Relaxed structures from a DFT study of S on Se's site in free-standing monolayer GaSe

They can include metastable forms and reference structures, such as a clean host or a free molecule. Learned potentials proposed many of the starting structures, and made any amorphous part.

A slab (Ga72SSe71), relaxed in HSE06:
144
Lattice="22.6561 0 0 -11.328 19.6207 0 0 0 21" pbc="T T F"
Se 0 2.181 8.093
Se 3.778 2.18 8.128
Se 7.552 2.181 8.142
Se 11.329 2.181 8.146
Se 15.105 2.181 8.145
Se 18.879 2.18 8.13
Se -1.889 5.452 8.129
Se 1.889 5.453 8.128
Se 5.665 5.451 8.14
Se 9.441 5.45 8.145
Se 13.217 5.45 8.146
Se 16.992 5.45 8.142
Se -3.776 8.719 8.144
Se 0 8.724 8.135
Se 3.777 8.72 8.142
Se 7.552 8.72 8.145
Se 11.328 8.72 8.146
Se 15.104 8.72 8.146
Se -5.665 11.99 8.145
Se -1.888 11.991 8.141
Se 1.889 11.991 8.142
Se 5.665 11.99 8.145
Se 9.44 11.991 8.145
Se 13.216 11.99 8.145
Se -7.553 15.261 8.142
Se -3.775 15.26 8.141
Se 0 15.261 8.142
Se 3.776 15.26 8.142
Se 7.553 15.261 8.144
Se 11.328 15.26 8.14
Se -9.439 18.53 8.128
Se -5.661 18.529 8.134
Se -1.887 18.531 8.141
Se 1.888 18.531 8.142
Se 5.662 18.53 8.137
Se 9.438 18.53 8.128
Ga -0.001 0.012 9.266
Ga 3.776 0 9.282
Ga 7.551 -0.001 9.292
Ga 11.328 0 9.296
Ga 15.105 -0.001 9.294
Ga 18.88 0 9.284
Ga -1.877 3.264 9.268
Ga 1.879 3.265 9.265
Ga 5.66 3.27 9.291
Ga 9.439 3.27 9.297
Ga 13.217 3.27 9.299
Ga 16.997 3.269 9.293
Ga -3.773 6.536 9.293
Ga 0 6.541 9.282
Ga 3.774 6.537 9.291
Ga 7.551 6.539 9.296
Ga 11.328 6.54 9.299
Ga 15.106 6.54 9.298
Ga -5.663 9.809 9.298
Ga -1.887 9.81 9.293
Ga 1.887 9.81 9.293
Ga 5.663 9.81 9.297
Ga 9.44 9.811 9.298
Ga 13.217 9.81 9.299
Ga -7.552 13.082 9.297
Ga -3.775 13.081 9.295
Ga 0 13.08 9.295
Ga 3.776 13.081 9.296
Ga 7.553 13.082 9.298
Ga 11.328 13.082 9.297
Ga -9.441 16.356 9.29
Ga -5.663 16.352 9.292
Ga -1.888 16.351 9.294
Ga 1.888 16.351 9.295
Ga 5.664 16.352 9.294
Ga 9.442 16.356 9.291
Ga 3.774 0.002 11.738
Ga 7.548 0 11.748
Ga 18.884 0 11.74
Ga 0.001 0.051 11.723
Ga -1.846 3.246 11.725
Ga 1.843 3.243 11.722
Ga 5.646 3.269 11.747
Ga 17.011 3.268 11.75
Ga -3.766 6.525 11.749
Ga 0 6.537 11.738
Ga 3.765 6.525 11.747
Ga -1.886 9.808 11.749
Ga 1.887 9.807 11.749
Ga -9.447 16.367 11.747
Ga -5.665 16.354 11.748
Ga 5.666 16.354 11.75
Ga 9.448 16.368 11.748
Ga 11.328 0 11.752
Ga 15.107 0 11.751
Ga 9.435 3.27 11.754
Ga 13.221 3.27 11.755
Ga 7.548 6.538 11.753
Ga 11.328 6.539 11.755
Ga 15.108 6.538 11.754
Ga -5.661 9.807 11.754
Ga 5.661 9.807 11.754
Ga 9.439 9.811 11.755
Ga 13.217 9.811 11.755
Ga -7.554 13.085 11.753
Ga -3.776 13.081 11.751
Ga 0 13.079 11.751
Ga 3.776 13.081 11.752
Ga 7.554 13.085 11.754
Ga 11.328 13.085 11.753
Ga -1.889 16.351 11.75
Ga 1.889 16.351 11.751
S 0 2.18 12.729
Se 3.743 2.18 12.888
Se 7.539 2.18 12.9
Se 11.328 2.18 12.905
Se 15.117 2.18 12.902
Se 18.913 2.179 12.891
Se -1.871 5.422 12.89
Se 1.871 5.421 12.887
Se 5.657 5.446 12.902
Se 9.438 5.449 12.906
Se 13.219 5.45 12.907
Se 16.999 5.446 12.905
Se -3.769 8.709 12.901
Se 0 8.713 12.9
Se 3.77 8.709 12.9
Se 7.55 8.719 12.906
Se 11.328 8.721 12.907
Se 15.106 8.719 12.907
Se -5.664 11.991 12.904
Se -1.888 11.988 12.903
Se 1.888 11.988 12.903
Se 5.664 11.99 12.904
Se 9.441 11.993 12.906
Se 13.216 11.993 12.906
Se -7.558 15.272 12.9
Se -3.778 15.262 12.902
Se 0 15.261 12.903
Se 3.778 15.262 12.904
Se 7.559 15.272 12.9
Se 11.329 15.269 12.903
Se -5.67 18.534 12.899
Se -1.891 18.532 12.903
Se 1.89 18.532 12.904
Se 5.67 18.534 12.902
Se -9.456 18.56 12.888
Se 9.457 18.559 12.89

A slab (Ga72SSe71, charge -1, net moment 1 μB), relaxed in r2SCAN+rVV10:
144
Lattice="22.5035 0 0 -11.2517 19.4886 0 0 0 21" pbc="T T F"
Se -0.001 2.166 8.098
Se 3.754 2.164 8.126
Se 7.502 2.167 8.144
Se 11.254 2.166 8.147
Se 15.005 2.166 8.149
Se 18.751 2.164 8.132
Se -1.875 5.416 8.131
Se 1.876 5.416 8.132
Se 5.628 5.415 8.141
Se 9.378 5.414 8.147
Se 13.129 5.414 8.149
Se 16.878 5.414 8.145
Se -3.75 8.659 8.149
Se 0.001 8.664 8.138
Se 3.752 8.66 8.148
Se 7.502 8.661 8.148
Se 15.004 8.66 8.149
Se -5.625 11.908 8.147
Se -1.874 11.909 8.145
Se 1.878 11.909 8.145
Se 9.378 11.909 8.148
Se 13.127 11.908 8.147
Se -7.502 15.156 8.144
Se -3.747 15.154 8.138
Se 0.003 15.156 8.145
Se 3.753 15.156 8.145
Se 7.503 15.157 8.149
Se 11.252 15.156 8.141
Se -9.374 18.404 8.127
Se -5.622 18.404 8.133
Se -1.87 18.405 8.138
Se 1.877 18.406 8.145
Se 5.625 18.404 8.138
Se 9.375 18.405 8.133
Se 11.253 8.661 8.151
Se 5.628 11.909 8.151
Ga 0.002 0.01 9.277
Ga 3.753 -0.001 9.285
Ga 7.505 -0.002 9.295
Ga 11.253 -0.001 9.302
Ga 15.005 -0.002 9.304
Ga 18.753 0 9.291
Ga -1.866 3.243 9.278
Ga 1.868 3.241 9.276
Ga 5.621 3.247 9.297
Ga 9.378 3.248 9.306
Ga 13.13 3.248 9.308
Ga 16.884 3.248 9.304
Ga -3.747 6.491 9.304
Ga 0 6.497 9.29
Ga 3.749 6.491 9.301
Ga 7.501 6.495 9.304
Ga 11.254 6.495 9.309
Ga 15.004 6.495 9.307
Ga -5.625 9.742 9.309
Ga -1.872 9.743 9.304
Ga 1.875 9.744 9.303
Ga 5.627 9.742 9.31
Ga 9.377 9.744 9.308
Ga 13.129 9.744 9.309
Ga -7.501 12.991 9.306
Ga -3.749 12.992 9.302
Ga 0.002 12.99 9.304
Ga 3.751 12.992 9.305
Ga 7.504 12.993 9.31
Ga 11.253 12.993 9.304
Ga -9.378 16.245 9.297
Ga -5.622 16.239 9.296
Ga -1.874 16.24 9.299
Ga 1.878 16.24 9.304
Ga 5.626 16.242 9.303
Ga 9.38 16.245 9.302
Ga 3.749 0.001 11.717
Ga 7.5 0.001 11.729
Ga 11.253 0 11.735
Ga 15.007 0.001 11.738
Ga 18.756 0.001 11.724
Ga 0 0.053 11.711
Ga -1.829 3.222 11.712
Ga 1.83 3.221 11.71
Ga 5.609 3.244 11.731
Ga 9.373 3.247 11.74
Ga 13.134 3.246 11.742
Ga 16.896 3.246 11.738
Ga -3.739 6.482 11.738
Ga 0.001 6.493 11.724
Ga 3.741 6.483 11.736
Ga 7.5 6.494 11.737
Ga 11.253 6.496 11.743
Ga 15.007 6.494 11.74
Ga -5.621 9.74 11.743
Ga -1.873 9.74 11.737
Ga 1.876 9.74 11.737
Ga 5.623 9.74 11.744
Ga 9.378 9.744 11.742
Ga 13.128 9.744 11.743
Ga -7.501 12.997 11.74
Ga -3.75 12.992 11.735
Ga 0.001 12.991 11.738
Ga 3.752 12.992 11.739
Ga 7.503 12.998 11.744
Ga 11.253 12.995 11.738
Ga -5.627 16.241 11.729
Ga -1.874 16.24 11.734
Ga 1.877 16.24 11.738
Ga 5.63 16.242 11.737
Ga -9.381 16.257 11.732
Ga 9.384 16.256 11.736
S 0.001 2.166 12.731
Se 3.719 2.163 12.877
Se 7.489 2.164 12.89
Se 11.252 2.164 12.897
Se 15.016 2.165 12.897
Se 18.787 2.164 12.882
Se -1.856 5.385 12.883
Se 1.859 5.385 12.88
Se 5.621 5.408 12.892
Se 9.375 5.412 12.899
Se 13.13 5.412 12.9
Se 16.885 5.41 12.898
Se -3.743 8.651 12.897
Se 0.001 8.654 12.894
Se 3.745 8.65 12.896
Se 7.501 8.659 12.899
Se 11.253 8.661 12.902
Se 15.005 8.66 12.9
Se -5.624 11.91 12.897
Se -1.875 11.908 12.895
Se 1.877 11.907 12.896
Se 5.627 11.909 12.899
Se 9.379 11.912 12.899
Se 13.128 11.912 12.899
Se -7.505 15.169 12.891
Se -3.752 15.159 12.892
Se 0 15.158 12.895
Se 3.754 15.158 12.897
Se 7.509 15.169 12.897
Se 11.254 15.165 12.893
Se -9.39 18.434 12.878
Se -5.632 18.41 12.88
Se -1.877 18.407 12.891
Se 1.877 18.407 12.895
Se 5.633 18.409 12.894
Se 9.393 18.434 12.881

A slab (Ga72SSe71, charge -1, net moment 1 μB), relaxed in r2SCAN+rVV10:
144
Lattice="22.5035 0 0 -11.2517 19.4886 0 0 0 21" pbc="T T F"
Se 0.007 2.17 8.097
Se 3.758 2.168 8.125
Se 7.504 2.171 8.15
Se 11.254 2.169 8.149
Se 15.006 2.17 8.145
Se 18.755 2.167 8.122
Se -1.87 5.42 8.124
Se 1.88 5.42 8.125
Se 5.631 5.417 8.146
Se 13.13 5.417 8.148
Se 16.881 5.417 8.138
Se -3.747 8.664 8.144
Se 0.006 8.666 8.135
Se 7.505 8.663 8.15
Se 15.006 8.664 8.145
Se -5.622 11.912 8.145
Se -1.871 11.913 8.141
Se 1.88 11.912 8.144
Se 5.63 11.91 8.148
Se 9.381 11.911 8.147
Se 13.131 11.912 8.145
Se -7.497 15.16 8.143
Se -3.745 15.16 8.141
Se 0.004 15.16 8.145
Se 3.753 15.158 8.141
Se 7.506 15.159 8.144
Se 11.256 15.159 8.136
Se -9.369 18.407 8.122
Se -5.619 18.409 8.134
Se -1.871 18.409 8.143
Se 1.877 18.409 8.141
Se 5.626 18.406 8.131
Se 9.378 18.407 8.121
Se 9.38 5.417 8.15
Se 3.756 8.662 8.15
Se 11.255 8.664 8.152
Ga 0.004 0.011 9.27
Ga 3.754 0.004 9.283
Ga 7.504 0.001 9.302
Ga 11.255 0.002 9.303
Ga 15.007 0.001 9.298
Ga 18.756 0.002 9.281
Ga -1.865 3.247 9.271
Ga 1.875 3.248 9.271
Ga 5.623 3.25 9.303
Ga 9.379 3.252 9.311
Ga 13.131 3.251 9.308
Ga 16.889 3.251 9.296
Ga -3.742 6.494 9.296
Ga 0.005 6.498 9.285
Ga 3.751 6.493 9.304
Ga 7.503 6.498 9.307
Ga 11.256 6.498 9.31
Ga 15.008 6.498 9.301
Ga -5.622 9.746 9.305
Ga -1.869 9.747 9.299
Ga 1.877 9.746 9.302
Ga 5.63 9.746 9.31
Ga 9.38 9.747 9.309
Ga 13.133 9.747 9.307
Ga -7.497 12.995 9.305
Ga -3.746 12.995 9.3
Ga 0.004 12.994 9.303
Ga 3.754 12.995 9.302
Ga 7.506 12.995 9.307
Ga 11.256 12.996 9.3
Ga -9.374 16.249 9.294
Ga -5.621 16.245 9.298
Ga -1.873 16.243 9.303
Ga 1.88 16.243 9.302
Ga 5.628 16.244 9.297
Ga 9.384 16.249 9.294
Ga 3.75 0.005 11.717
Ga 7.502 0.004 11.735
Ga 11.256 0.003 11.736
Ga 15.01 0.004 11.731
Ga 18.759 0.003 11.715
Ga 0.005 0.054 11.705
Ga -1.826 3.225 11.707
Ga 1.832 3.223 11.704
Ga 5.612 3.247 11.737
Ga 9.375 3.249 11.745
Ga 13.137 3.249 11.742
Ga 16.901 3.247 11.73
Ga -3.735 6.486 11.73
Ga 0.004 6.494 11.718
Ga 3.742 6.486 11.737
Ga 7.502 6.497 11.741
Ga 11.256 6.499 11.744
Ga 15.01 6.497 11.735
Ga -5.617 9.743 11.739
Ga -1.871 9.743 11.733
Ga 1.879 9.743 11.736
Ga 5.627 9.743 11.745
Ga 9.381 9.747 11.743
Ga 13.131 9.747 11.741
Ga -7.498 13 11.739
Ga -3.747 12.995 11.733
Ga 0.004 12.995 11.737
Ga 3.755 12.995 11.736
Ga 7.507 13.001 11.741
Ga 11.256 12.999 11.733
Ga -5.625 16.245 11.732
Ga -1.872 16.243 11.737
Ga 1.88 16.243 11.736
Ga 5.633 16.245 11.731
Ga -9.378 16.259 11.728
Ga 9.387 16.261 11.729
S 0.005 2.168 12.72
Se 3.719 2.166 12.878
Se 7.491 2.167 12.896
Se 11.257 2.167 12.898
Se 15.021 2.167 12.891
Se 18.791 2.165 12.876
Se -1.854 5.388 12.876
Se 1.86 5.387 12.878
Se 5.623 5.412 12.895
Se 9.379 5.416 12.901
Se 13.136 5.415 12.898
Se 16.889 5.412 12.889
Se -3.74 8.652 12.892
Se 0.003 8.655 12.889
Se 3.748 8.653 12.897
Se 7.504 8.663 12.901
Se 11.257 8.665 12.903
Se 15.009 8.662 12.896
Se -5.621 11.913 12.894
Se -1.872 11.91 12.893
Se 1.88 11.91 12.894
Se 5.63 11.914 12.898
Se 9.383 11.916 12.897
Se 13.131 11.916 12.896
Se -7.504 15.172 12.891
Se -3.75 15.161 12.892
Se 0.004 15.16 12.895
Se 3.758 15.162 12.893
Se 7.512 15.173 12.89
Se 11.256 15.169 12.888
Se -9.389 18.437 12.874
Se -5.63 18.412 12.888
Se -1.873 18.41 12.894
Se 1.882 18.411 12.893
Se 5.637 18.412 12.885
Se 9.395 18.439 12.875

A slab (Ga72SSe71, charge -1, net moment 1 μB), relaxed in r2SCAN+rVV10:
144
Lattice="22.5035 0 0 -11.2517 19.4886 0 0 0 21" pbc="T T F"
Se 0.002 2.165 8.097
Se 3.754 2.164 8.128
Se 7.502 2.166 8.147
Se 11.253 2.165 8.149
Se 15.003 2.166 8.146
Se 18.752 2.163 8.127
Se -1.873 5.415 8.128
Se 1.877 5.416 8.126
Se 5.628 5.413 8.143
Se 9.377 5.413 8.148
Se 13.128 5.413 8.149
Se 16.878 5.414 8.141
Se -3.75 8.66 8.146
Se 0.002 8.663 8.138
Se 3.752 8.659 8.148
Se 7.503 8.66 8.149
Se 15.003 8.661 8.148
Se -5.625 11.908 8.149
Se -1.875 11.91 8.144
Se 1.877 11.909 8.145
Se 5.627 11.908 8.15
Se 9.378 11.909 8.149
Se 13.127 11.909 8.148
Se -7.501 15.157 8.146
Se -3.749 15.156 8.144
Se 0.001 15.157 8.146
Se 3.752 15.155 8.144
Se 7.504 15.157 8.147
Se 11.253 15.156 8.142
Se -9.373 18.404 8.127
Se -5.622 18.404 8.135
Se -1.873 18.405 8.144
Se 1.875 18.405 8.144
Se 5.625 18.403 8.136
Se 9.375 18.404 8.125
Se 11.252 8.661 8.152
Ga 0 0.008 9.274
Ga 3.753 -0.001 9.286
Ga 7.501 -0.002 9.301
Ga 11.252 -0.001 9.304
Ga 15.004 -0.002 9.3
Ga 18.755 -0.001 9.286
Ga -1.865 3.242 9.275
Ga 1.868 3.245 9.274
Ga 5.621 3.246 9.301
Ga 9.377 3.248 9.308
Ga 13.129 3.247 9.309
Ga 16.885 3.247 9.298
Ga -3.746 6.49 9.298
Ga 0.002 6.495 9.288
Ga 3.748 6.489 9.3
Ga 7.501 6.495 9.305
Ga 11.252 6.494 9.309
Ga 15.005 6.494 9.304
Ga -5.624 9.742 9.309
Ga -1.873 9.743 9.301
Ga 1.875 9.743 9.304
Ga 5.627 9.742 9.309
Ga 9.377 9.744 9.311
Ga 13.129 9.744 9.309
Ga -7.501 12.992 9.308
Ga -3.749 12.992 9.304
Ga 0.001 12.99 9.304
Ga 3.751 12.992 9.305
Ga 7.503 12.992 9.308
Ga 11.253 12.993 9.304
Ga -9.378 16.246 9.3
Ga -5.624 16.241 9.3
Ga -1.875 16.24 9.305
Ga 1.877 16.24 9.304
Ga 5.626 16.241 9.303
Ga 9.381 16.246 9.299
Ga 3.748 0.001 11.72
Ga 7.499 0.001 11.734
Ga 11.252 0 11.737
Ga 15.007 0.001 11.734
Ga 18.758 0.001 11.72
Ga 0.001 0.052 11.708
Ga -1.829 3.22 11.711
Ga 1.831 3.221 11.708
Ga 5.61 3.244 11.736
Ga 9.372 3.244 11.742
Ga 13.134 3.245 11.743
Ga 16.896 3.244 11.732
Ga -3.737 6.482 11.733
Ga 0.002 6.491 11.722
Ga 3.741 6.481 11.734
Ga 7.499 6.493 11.739
Ga 11.253 6.495 11.743
Ga 15.007 6.493 11.738
Ga -5.62 9.739 11.743
Ga -1.874 9.739 11.735
Ga 1.876 9.74 11.737
Ga 5.623 9.739 11.743
Ga 9.377 9.744 11.745
Ga 13.128 9.743 11.743
Ga -7.501 12.998 11.742
Ga -3.751 12.992 11.737
Ga 0.002 12.991 11.738
Ga 3.752 12.992 11.738
Ga 7.504 12.998 11.742
Ga 11.253 12.996 11.738
Ga -5.628 16.241 11.734
Ga -1.875 16.24 11.739
Ga 1.877 16.239 11.738
Ga 5.63 16.242 11.736
Ga -9.381 16.257 11.735
Ga 9.384 16.257 11.733
S 0.002 2.165 12.729
Se 3.719 2.163 12.879
Se 7.489 2.164 12.895
Se 11.253 2.163 12.899
Se 15.017 2.164 12.895
Se 18.787 2.163 12.878
Se -1.856 5.384 12.879
Se 1.859 5.383 12.88
Se 5.62 5.409 12.894
Se 9.375 5.411 12.899
Se 13.131 5.412 12.899
Se 16.887 5.408 12.892
Se -3.742 8.648 12.895
Se 3.745 8.648 12.895
Se 0 8.652 12.891
Se 7.5 8.658 12.901
Se 11.253 8.661 12.903
Se 15.006 8.658 12.899
Se -5.624 11.909 12.898
Se -1.875 11.906 12.894
Se 1.877 11.906 12.896
Se 5.627 11.909 12.898
Se 9.379 11.912 12.9
Se 13.128 11.912 12.898
Se -7.506 15.169 12.895
Se -3.753 15.158 12.895
Se 0.001 15.157 12.897
Se 3.755 15.158 12.896
Se 7.51 15.169 12.895
Se 11.253 15.166 12.893
Se -9.391 18.435 12.878
Se -5.633 18.41 12.889
Se -1.877 18.407 12.895
Se 1.879 18.407 12.894
Se 5.635 18.41 12.89
Se 9.394 18.435 12.879

A slab (Ga72SSe71, charge -2), relaxed in r2SCAN+rVV10:
144
Lattice="22.5035 0 0 -11.2517 19.4886 0 0 0 21" pbc="T T F"
Se -0.032 2.183 7.997
Se 3.746 2.194 8.019
Se 1.858 5.522 7.971
Se -9.403 18.396 8.021
Se -5.632 18.409 8.045
Se 9.277 18.369 7.974
Se 7.483 2.142 8.145
Se 11.24 2.159 8.119
Se 14.985 2.164 8.103
Se 18.725 2.161 8.06
Se -1.886 5.439 8.059
Se 5.626 5.41 8.106
Se 9.369 5.404 8.114
Se 13.119 5.413 8.114
Se 16.867 5.419 8.093
Se -3.758 8.677 8.102
Se -0.014 8.696 8.084
Se 3.758 8.679 8.095
Se 7.502 8.663 8.104
Se 11.25 8.662 8.117
Se 14.999 8.668 8.113
Se -5.627 11.923 8.118
Se -1.876 11.918 8.107
Se 1.875 11.918 8.105
Se 5.625 11.91 8.104
Se 9.375 11.908 8.103
Se 13.132 11.92 8.113
Se 7.49 15.143 8.096
Se -7.49 15.184 8.145
Se -3.753 15.151 8.139
Se 0.001 15.157 8.118
Se 3.743 15.154 8.105
Se 11.255 15.159 8.107
Se -1.871 18.411 8.14
Se 1.867 18.402 8.107
Se 5.59 18.401 8.085
Ga 1.873 3.3 9.131
Ga 11.21 19.467 9.137
Ga -1.87 3.245 9.181
Ga 16.877 3.242 9.241
Ga -3.746 6.499 9.241
Ga 0.015 6.51 9.214
Ga 3.725 6.487 9.225
Ga 1.874 9.745 9.249
Ga 9.372 16.268 9.226
Ga 7.497 19.469 9.215
Ga 5.557 3.205 9.254
Ga 9.344 3.225 9.275
Ga 13.11 3.239 9.268
Ga 7.483 6.489 9.26
Ga 11.236 6.49 9.269
Ga 14.999 6.498 9.262
Ga 5.625 9.746 9.262
Ga 9.368 9.749 9.265
Ga -5.626 9.763 9.268
Ga -1.876 9.76 9.259
Ga 13.124 9.761 9.268
Ga -7.498 13.031 9.274
Ga -3.745 13.009 9.277
Ga -0.003 12.996 9.268
Ga 3.751 12.992 9.263
Ga 7.499 12.992 9.261
Ga 11.248 13.011 9.259
Ga -1.888 16.248 9.272
Ga 1.871 16.241 9.268
Ga 5.625 16.241 9.25
Ga -9.373 16.322 9.254
Ga -5.621 16.386 9.251
Ga -3.876 19.411 9.251
Ga -0.012 19.475 9.278
Ga 3.736 19.481 9.26
Ga 2.708 0.603 9.735
Ga 0.143 0.071 11.547
Ga 1.885 3.074 11.539
Ga -1.813 3.213 11.608
Ga 0.045 6.461 11.649
Ga 7.552 19.468 11.65
Ga 5.568 3.213 11.692
Ga 9.358 3.231 11.703
Ga 13.127 3.239 11.699
Ga 16.905 3.237 11.671
Ga 3.705 6.448 11.664
Ga -3.727 6.477 11.671
Ga 7.486 6.487 11.689
Ga 11.241 6.489 11.7
Ga 15.008 6.492 11.692
Ga -5.618 9.749 11.698
Ga -1.863 9.736 11.688
Ga 1.877 9.73 11.681
Ga 5.621 9.735 11.691
Ga 9.369 9.748 11.696
Ga 13.127 9.756 11.699
Ga -7.496 13.016 11.702
Ga -3.736 12.983 11.704
Ga 0.005 12.986 11.701
Ga 3.756 12.989 11.695
Ga 7.506 13 11.691
Ga 11.252 13.009 11.688
Ga -1.868 16.236 11.706
Ga 1.883 16.239 11.701
Ga 5.638 16.245 11.682
Ga -9.376 16.307 11.691
Ga -5.593 16.275 11.695
Ga 9.395 16.301 11.664
Ga -7.342 19.396 11.711
Ga -3.765 19.443 11.696
Ga 0.015 19.48 11.705
Ga 3.763 19.481 11.689
S 0.006 2.16 12.601
Se 7.485 2.151 12.84
Se 15.023 2.165 12.841
Se 18.798 2.159 12.793
Se 1.861 5.35 12.804
Se -1.847 5.378 12.792
Se 5.611 5.414 12.825
Se 16.892 5.405 12.834
Se -3.74 8.643 12.84
Se 0.006 8.635 12.825
Se 3.745 8.636 12.825
Se 1.884 11.897 12.849
Se -7.497 15.179 12.839
Se 3.766 15.156 12.849
Se 7.519 15.173 12.826
Se 11.244 15.169 12.825
Se 5.651 18.414 12.826
Se 9.419 18.447 12.809
Se 3.724 2.175 12.893
Se 11.256 2.164 12.864
Se 9.368 5.41 12.857
Se 13.13 5.413 12.852
Se 7.498 8.659 12.852
Se 11.25 8.662 12.851
Se 15.005 8.659 12.851
Se -5.623 11.906 12.864
Se -1.86 11.889 12.864
Se 5.63 11.906 12.85
Se 9.377 11.913 12.852
Se 13.126 11.918 12.857
Se -3.729 15.131 12.865
Se 0.018 15.147 12.863
Se -9.4 18.423 12.893
Se -1.842 18.401 12.865
Se 1.899 18.402 12.865
Se -5.497 18.331 13.029

A slab (Ga72SSe71, charge -2), relaxed in HSE06:
144
Lattice="22.6561 0 0 -11.328 19.6207 0 0 0 21" pbc="T T F"
Se -0.033 2.199 7.986
Se 3.768 2.22 8.006
Se 1.869 5.561 7.964
Se -9.478 18.518 8.008
Se -5.649 18.521 8.019
Se 9.34 18.495 7.97
Se 7.533 2.158 8.132
Se 11.316 2.175 8.108
Se 15.087 2.18 8.093
Se 18.852 2.176 8.052
Se 9.432 5.442 8.104
Se -1.899 5.477 8.051
Se 5.665 5.451 8.095
Se 13.207 5.451 8.104
Se 16.98 5.457 8.084
Se -3.785 8.736 8.092
Se 3.783 8.74 8.082
Se 7.553 8.724 8.093
Se 11.326 8.722 8.108
Se 15.099 8.728 8.104
Se -0.014 8.755 8.071
Se -5.666 12.003 8.108
Se -1.888 11.998 8.092
Se 1.888 11.999 8.09
Se 5.664 11.992 8.09
Se 9.438 11.988 8.093
Se 13.22 12.001 8.105
Se -3.775 15.249 8.123
Se 7.54 15.247 8.084
Se -7.542 15.288 8.133
Se 0.003 15.259 8.101
Se 3.77 15.257 8.09
Se 11.328 15.26 8.097
Se -1.877 18.536 8.123
Se 1.882 18.528 8.092
Se 5.628 18.526 8.073
Ga 1.883 3.323 9.113
Ga 11.287 19.604 9.12
Ga 5.594 3.23 9.235
Ga -1.882 3.268 9.165
Ga 16.991 3.264 9.225
Ga -3.772 6.544 9.225
Ga 3.751 6.534 9.209
Ga 7.533 6.535 9.243
Ga 15.1 6.543 9.246
Ga 0.014 6.557 9.199
Ga -1.888 9.827 9.241
Ga 1.887 9.813 9.23
Ga 5.662 9.813 9.242
Ga 9.431 9.816 9.249
Ga -0.002 13.084 9.246
Ga 3.776 13.081 9.242
Ga 7.55 13.081 9.243
Ga 11.323 13.099 9.245
Ga -9.44 16.432 9.237
Ga -1.9 16.357 9.248
Ga 1.884 16.351 9.246
Ga 5.662 16.351 9.231
Ga 9.435 16.378 9.211
Ga -5.654 16.494 9.23
Ga -3.895 19.54 9.229
Ga 3.762 19.613 9.241
Ga 7.546 19.601 9.201
Ga 9.405 3.246 9.257
Ga 13.199 3.262 9.251
Ga 11.311 6.534 9.253
Ga -5.665 9.829 9.251
Ga 13.213 9.828 9.253
Ga -7.549 13.123 9.258
Ga -3.769 13.097 9.257
Ga -0.01 19.606 9.257
Ga 2.73 0.605 9.727
Ga 1.895 3.092 11.544
Ga 0.143 0.076 11.554
Ga -1.828 3.236 11.616
Ga 5.602 3.237 11.698
Ga 9.419 3.253 11.71
Ga 13.215 3.261 11.707
Ga 17.019 3.26 11.68
Ga -3.753 6.522 11.68
Ga 0.044 6.508 11.659
Ga 3.728 6.494 11.673
Ga 7.534 6.532 11.697
Ga 11.316 6.534 11.709
Ga 15.109 6.537 11.702
Ga -5.657 9.816 11.707
Ga -1.875 9.803 11.695
Ga 1.889 9.797 11.687
Ga 5.657 9.802 11.698
Ga 9.431 9.815 11.705
Ga 13.215 9.824 11.709
Ga -7.548 13.107 11.711
Ga -3.76 13.071 11.709
Ga 0.005 13.074 11.704
Ga 3.781 13.078 11.698
Ga 7.555 13.089 11.698
Ga 11.326 13.099 11.698
Ga -1.88 16.346 11.706
Ga 1.896 16.349 11.704
Ga -9.442 16.42 11.699
Ga -5.629 16.386 11.7
Ga 5.675 16.356 11.688
Ga 9.456 16.412 11.675
Ga -7.393 19.529 11.734
Ga -3.789 19.573 11.7
Ga 0.016 19.612 11.709
Ga 3.788 19.614 11.695
Ga 7.599 19.599 11.66
S 0.005 2.177 12.601
Se 7.533 2.164 12.839
Se 15.124 2.18 12.842
Se 18.924 2.174 12.796
Se -1.861 5.415 12.795
Se 1.871 5.392 12.805
Se 17.006 5.443 12.836
Se 5.647 5.452 12.827
Se -3.765 8.703 12.841
Se 0.005 8.698 12.827
Se 3.77 8.699 12.827
Se 1.896 11.979 12.846
Se 5.667 11.988 12.85
Se -7.547 15.284 12.84
Se 3.789 15.258 12.847
Se 7.567 15.276 12.828
Se 11.319 15.273 12.829
Se 5.685 18.538 12.829
Se 9.477 18.571 12.811
Se 3.745 2.198 12.897
Se 11.331 2.178 12.863
Se 9.43 5.447 12.858
Se 13.218 5.45 12.854
Se 7.547 8.719 12.854
Se 11.325 8.722 12.854
Se 15.106 8.719 12.854
Se -5.66 11.989 12.864
Se -1.872 11.972 12.863
Se 9.439 11.994 12.854
Se 13.214 12 12.859
Se -3.752 15.234 12.862
Se 0.018 15.25 12.859
Se -9.472 18.548 12.897
Se -1.853 18.524 12.862
Se 1.912 18.526 12.863
Se -5.524 18.45 13.036
